Relaxed surfaces of Al3Sn2Nb15 (P42/m)

Miller indices refer to the conventional cell with roughly a = 11.7 Å, c = 5.2 Å. A slab's termination, or an adsorbate's site, needn't be the most stable one. Unless it was free, the lattice is the bulk crystal's, which may come from another functional.

A (111) slab (18 Al, 90 Nb and 12 Sn atoms), relaxed in r2SCAN with the first 43 atoms held:
120
Lattice="12.8344 0 0 2.126 12.6571 0 0 0 27.9756" pbc="T T F"
Nb 1.624 1.928 11.747
Nb 4.922 1.937 11.821
Nb 5.484 5.104 11.809
Sn 13.91 10.677 11.957
Nb 7.539 3.595 12.184
Nb 8.051 6.811 12.196
Nb 11.308 6.823 12.224
Al 9.636 9.238 12.403
Nb 11.161 11.671 12.609
Nb 9.622 2.31 12.663
Nb 8.103 11.693 12.664
Al 5.395 7.787 12.859
Nb 11.805 0.741 13.075
Nb 2.808 3.944 13.137
Nb 12.295 4.004 13.122
Al 1.102 6.362 13.301
Nb 2.744 8.72 13.479
Nb 12.23 8.78 13.464
Nb 3.233 11.982 13.526
Al 9.644 4.936 13.742
Nb 6.936 1.03 13.937
Nb 5.417 10.414 13.939
Nb 3.878 1.053 13.992
Al 5.403 3.485 14.198
Nb 3.731 5.901 14.377
Nb 6.988 5.912 14.405
Nb 7.5 9.129 14.417
Sn 1.129 2.047 14.644
Nb 9.555 7.62 14.792
Nb 10.117 10.787 14.78
Nb 13.415 10.795 14.854
Sn 9.644 0.603 15.066
Nb 8.034 3.133 15.321
Nb 11.251 3.12 15.293
Nb 11.811 6.127 15.269
Al 7.519 11.791 15.51
Nb 1.662 7.805 15.728
Nb 4.879 7.791 15.699
Nb 1.102 4.798 15.751
Sn 3.269 10.322 15.954
Nb 2.796 0.138 16.24
Nb 12.332 0.13 16.166
Nb 3.358 3.305 16.229
Nb 7.339 4.038 7.529
Sn 3.317 12.497 7.538
Nb 7.386 6.844 7.695
Nb 9.58 5.61 7.967
Nb 13.384 8.561 7.959
Nb 10.346 8.723 8.004
Al 11.94 11.048 8.077
Nb 11.418 0.957 8.251
Nb 8.081 0.667 8.437
Nb 11.844 4.023 8.415
Al 7.576 9.618 8.58
Nb 0.978 2.55 8.743
Nb 5.102 5.559 8.756
Nb 1.602 5.924 8.793
Al 3.295 8.158 8.929
Nb 14.492 10.53 9.067
Nb 4.983 10.678 9.083
Nb 3.274 1.046 9.193
Nb 9.074 2.823 9.44
Al 11.797 6.733 9.408
Nb 6.13 2.823 9.473
Nb 7.511 12.351 9.62
Al 7.58 5.249 9.936
Nb 9.131 7.693 9.937
Nb 5.923 7.627 10.015
Nb 9.629 10.928 9.965
Sn 3.294 3.804 10.165
Nb 10.125 0.004 10.313
Nb 11.725 9.401 10.383
Nb 2.665 12.579 10.402
Sn 11.753 2.38 10.743
Nb 13.404 4.844 10.813
Nb 13.964 7.925 10.823
Nb 10.203 4.871 10.885
Al 7.536 0.953 11.139
Nb 3.813 9.665 11.243
Nb 3.229 6.536 11.311
Nb 6.93 9.655 11.301
Sn 5.373 12.147 11.591
Sn 11.778 8.864 16.365
Nb 5.397 1.819 16.636
Nb 9.112 5.022 16.64
Nb 5.929 5.021 16.662
Al 7.542 7.46 16.761
Nb 6.026 9.903 17.033
Nb 9.046 9.882 17.086
Nb 7.507 0.461 17.18
Al 3.271 5.997 17.2
Nb 0.624 2.191 17.542
Nb 10.201 2.201 17.593
Al 11.825 4.608 17.595
Nb 11.769 11.56 17.596
Nb 13.435 6.898 17.975
Nb 10.134 6.963 17.991
Nb 13.936 10.133 18
Al 7.502 3.127 18.113
Nb 3.257 8.597 18.43
Nb 3.874 11.75 18.429
Nb 6.974 11.901 18.387
Al 3.249 1.657 18.567
Nb 5.432 7.234 18.648
Nb 4.717 4.097 18.748
Nb 1.626 4.254 18.731
Nb 7.448 5.828 19.029
Sn 11.915 0.251 19.092
Nb 7.978 8.743 19.186
Nb 11.228 9 19.184
Nb 9.018 1.152 19.541
Nb 5.932 1.319 19.474
Nb 9.786 4.272 19.541
Al 5.439 9.856 19.701
Sn 9.517 11.326 19.749
Nb 11.917 3.115 19.869
Nb 2.677 6.241 19.877
Nb 12.086 5.935 19.997
Nb 12.354 11.028 20.274
Sn 13.781 8.448 20.499

A (310) slab (18 Al, 90 Nb and 12 Sn atoms), relaxed in r2SCAN with the first 70 atoms held:
120
Lattice="5.2236 0 0 0 37.0725 0 0 0 29.6255" pbc="T T F"
Nb 2.612 13.895 11.932
Nb 0 1.047 12.045
Nb 0 8.33 11.992
Nb 2.612 6.545 12.056
Nb 0 15.752 12.11
Nb 2.612 21.332 12.05
Nb 0 23.172 12.068
Nb 2.612 28.67 12.064
Nb 2.612 36.263 12.059
Nb 0 30.578 12.17
Nb 1.283 11.123 12.88
Nb 3.941 11.123 12.88
Nb 1.306 3.707 12.979
Nb 3.918 3.707 12.979
Nb 1.329 18.437 12.978
Nb 3.895 18.437 12.978
Nb 1.329 26.05 12.981
Nb 3.895 26.05 12.981
Nb 1.283 33.364 13.078
Nb 3.941 33.364 13.078
Nb 0 13.909 13.789
Nb 0 28.735 13.849
Nb 2.612 0.87 13.903
Nb 0 6.367 13.913
Nb 2.612 8.224 13.9
Nb 2.612 15.817 13.895
Nb 0 21.315 13.891
Nb 2.612 23.155 13.908
Nb 2.612 30.592 14.026
Nb 0 36.157 13.967
Al 0 1.866 14.81
Al 2.612 5.537 14.821
Sn 0 9.24 14.814
Sn 2.612 12.995 14.804
Al 0 16.683 14.833
Al 2.612 27.828 14.845
Al 2.612 35.219 14.833
Sn 2.612 20.371 14.861
Sn 0 24.126 14.852
Al 0 31.5 14.856
Nb 2.612 2.773 15.64
Nb 0 34.281 15.699
Nb 0 4.631 15.817
Nb 2.612 10.21 15.758
Nb 0 12.051 15.775
Nb 2.612 17.549 15.771
Nb 2.612 25.141 15.766
Nb 0 26.998 15.753
Nb 2.612 32.496 15.763
Nb 0 19.456 15.877
Nb 1.283 0.002 16.588
Nb 3.941 0.002 16.588
Nb 1.329 7.316 16.685
Nb 3.895 7.316 16.685
Nb 1.329 14.928 16.688
Nb 3.895 14.928 16.688
Nb 1.306 29.658 16.687
Nb 3.918 29.658 16.687
Nb 1.283 22.242 16.786
Nb 3.941 22.242 16.786
Nb 0 2.787 17.496
Nb 2.612 4.695 17.602
Nb 0 10.193 17.598
Nb 2.612 12.033 17.616
Nb 0 17.613 17.556
Nb 2.612 26.82 17.61
Nb 0 32.318 17.621
Nb 2.612 34.175 17.607
Nb 2.612 19.47 17.734
Nb 0 25.035 17.674
Sn 0 31.496 7.515
Sn 2.612 35.15 7.51
Al 0 2 7.663
Nb 2.612 32.243 8.435
Nb 0 34.377 8.37
Nb 2.612 2.674 8.471
Nb 0 4.815 8.597
Nb 1.33 0.095 9.286
Nb 3.893 0.095 9.286
Nb 1.369 29.672 9.446
Nb 3.855 29.672 9.446
Nb 1.214 7.336 9.513
Nb 4.01 7.336 9.513
Nb 0 2.898 10.228
Nb 2.612 4.648 10.201
Nb 0 32.491 10.24
Nb 2.612 34.232 10.249
Nb 0 10.27 10.368
Nb 2.612 11.93 10.395
Nb 2.612 26.82 10.405
Al 2.612 1.9 11.147
Al 0 13.007 11.09
Sn 2.612 24.048 11.113
Al 2.612 9.251 11.193
Sn 0 20.365 11.163
Al 0 27.852 11.163
Sn 0 35.262 11.167
Al 0 5.524 11.25
Sn 2.612 31.534 11.263
Al 0 27.754 18.383
Sn 2.612 9.218 18.499
Al 2.612 16.764 18.478
Al 0 20.451 18.515
Al 2.612 24.105 18.49
Al 2.612 31.46 18.51
Sn 0 12.959 18.644
Nb 2.612 14.168 19.22
Nb 0 15.81 19.322
Nb 0 30.298 19.4
Nb 2.612 21.43 19.459
Nb 2.612 28.684 19.463
Nb 0 23.161 19.56
Nb 1.237 18.625 20.248
Nb 3.987 18.625 20.248
Nb 1.296 25.974 20.204
Nb 3.928 25.974 20.204
Nb 0 28.435 20.963
Nb 0 21.091 21.204
Nb 2.612 23.225 21.164
Al 2.612 20.415 22.014

A (201) slab (18 Al, 90 Nb and 12 Sn atoms), relaxed in r2SCAN with the first 46 atoms held:
120
Lattice="11.7233 0 0 0 15.7028 0 0 0 26.6168" pbc="T T F"
Nb 7.067 12.96 11.29
Nb 4.692 3 11.45
Nb 1.727 7.024 11.362
Nb 7.73 6.97 11.411
Al 10.569 6.952 11.427
Nb 4.698 10.818 11.48
Nb 2.251 0.791 11.639
Al 0 2.574 11.83
Nb 9.472 4.358 12.02
Nb 7.031 2.148 12.209
Nb 7.025 10.034 12.179
Al 1.154 13.9 12.232
Nb 3.994 13.881 12.249
Nb 9.996 13.827 12.297
Nb 4.657 7.891 12.37
Al 2.326 9.564 12.597
Nb 0 11.295 12.805
Nb 0.525 5.181 13.005
Sn 3.49 5.203 12.986
Nb 6.432 5.185 13.002
Nb 9.495 9.136 12.979
Nb 9.422 1.18 13.072
Nb 7.067 14.728 13.274
Sn 4.668 0.804 13.408
Nb 2.251 2.559 13.623
Nb 11.702 0.426 13.744
Nb 0.021 8.198 13.815
Nb 8.739 12.147 13.794
Nb 2.984 12.179 13.765
Al 5.862 12.163 13.78
Nb 9.472 6.065 13.936
Sn 7.055 7.82 14.151
Nb 4.657 9.599 14.285
Nb 2.301 7.444 14.487
Nb 5.291 3.439 14.558
Sn 8.234 3.421 14.574
Nb 11.198 3.443 14.554
Nb 2.228 15.191 14.58
Nb 0 13.032 14.755
Al 9.397 14.762 14.962
Nb 7.067 0.732 15.19
Nb 4.692 6.476 15.35
Nb 7.73 10.445 15.311
Al 10.569 10.427 15.327
Nb 1.727 10.5 15.262
Nb 4.698 14.293 15.38
Nb 6.991 9.2 7.607
Nb 4.658 7.563 7.847
Nb 4.696 15.315 7.899
Nb 2.163 12.886 8.029
Al 0.013 14.797 8.114
Nb 9.331 0.548 8.267
Al 1.309 10.318 8.443
Nb 4.363 10.308 8.419
Nb 6.88 6.585 8.459
Nb 7.12 14.303 8.476
Nb 4.626 4.377 8.622
Nb 10.201 10.551 8.552
Al 2.403 6.05 8.847
Nb 6.55 1.579 9.024
Sn 3.469 1.791 9.046
Nb 0.048 7.672 9.026
Nb 0.494 1.79 9.163
Nb 9.505 5.701 9.228
Nb 9.359 13.483 9.246
Nb 7.158 11.129 9.282
Sn 4.738 12.962 9.482
Nb 2.364 14.783 9.67
Nb 8.828 8.717 9.809
Nb 3.037 8.727 9.935
Nb 0.003 12.572 9.855
Nb 9.516 2.451 10.017
Nb 11.662 4.785 9.979
Al 5.933 8.698 10.04
Sn 7.098 4.249 10.214
Nb 4.76 6.104 10.414
Nb 2.303 3.91 10.618
Nb 5.301 15.658 10.611
Nb 11.134 0.018 10.66
Nb 2.329 11.775 10.693
Nb 11.662 9.535 10.78
Sn 8.202 15.626 10.796
Al 9.389 11.287 11.097
Nb 2.288 4.278 15.611
Al 0.027 6.03 15.65
Al 1.155 1.639 16.039
Nb 9.497 7.86 15.971
Nb 10.01 1.579 16.122
Nb 7.07 13.527 16.119
Nb 4.045 1.627 16.189
Nb 7.02 5.624 16.188
Nb 4.624 11.404 16.247
Al 2.316 13.07 16.352
Nb 0.058 14.785 16.696
Nb 6.456 8.665 16.845
Nb 9.471 4.784 16.927
Nb 0.455 8.594 16.898
Sn 3.504 8.707 16.941
Nb 9.433 12.551 16.896
Nb 7.146 2.586 17.139
Sn 4.695 4.21 17.367
Nb 2.202 6.126 17.372
Nb 0.096 3.82 17.541
Nb 0.14 11.736 17.569
Nb 2.783 15.589 17.603
Al 5.873 15.677 17.627
Nb 8.765 15.653 17.657
Nb 9.446 9.712 17.804
Sn 6.913 11.251 18.083
Nb 4.485 13.24 18.1
Nb 2.291 2.812 18.22
Nb 5.324 6.776 18.165
Nb 11.071 6.763 18.203
Nb 2.514 11.148 18.239
Nb 0.049 0.939 18.512
Sn 8.215 7.068 18.536
Al 9.475 2.564 18.618
Nb 1.658 13.745 18.943
Nb 7.612 13.821 18.893
Al 10.531 13.981 19.036
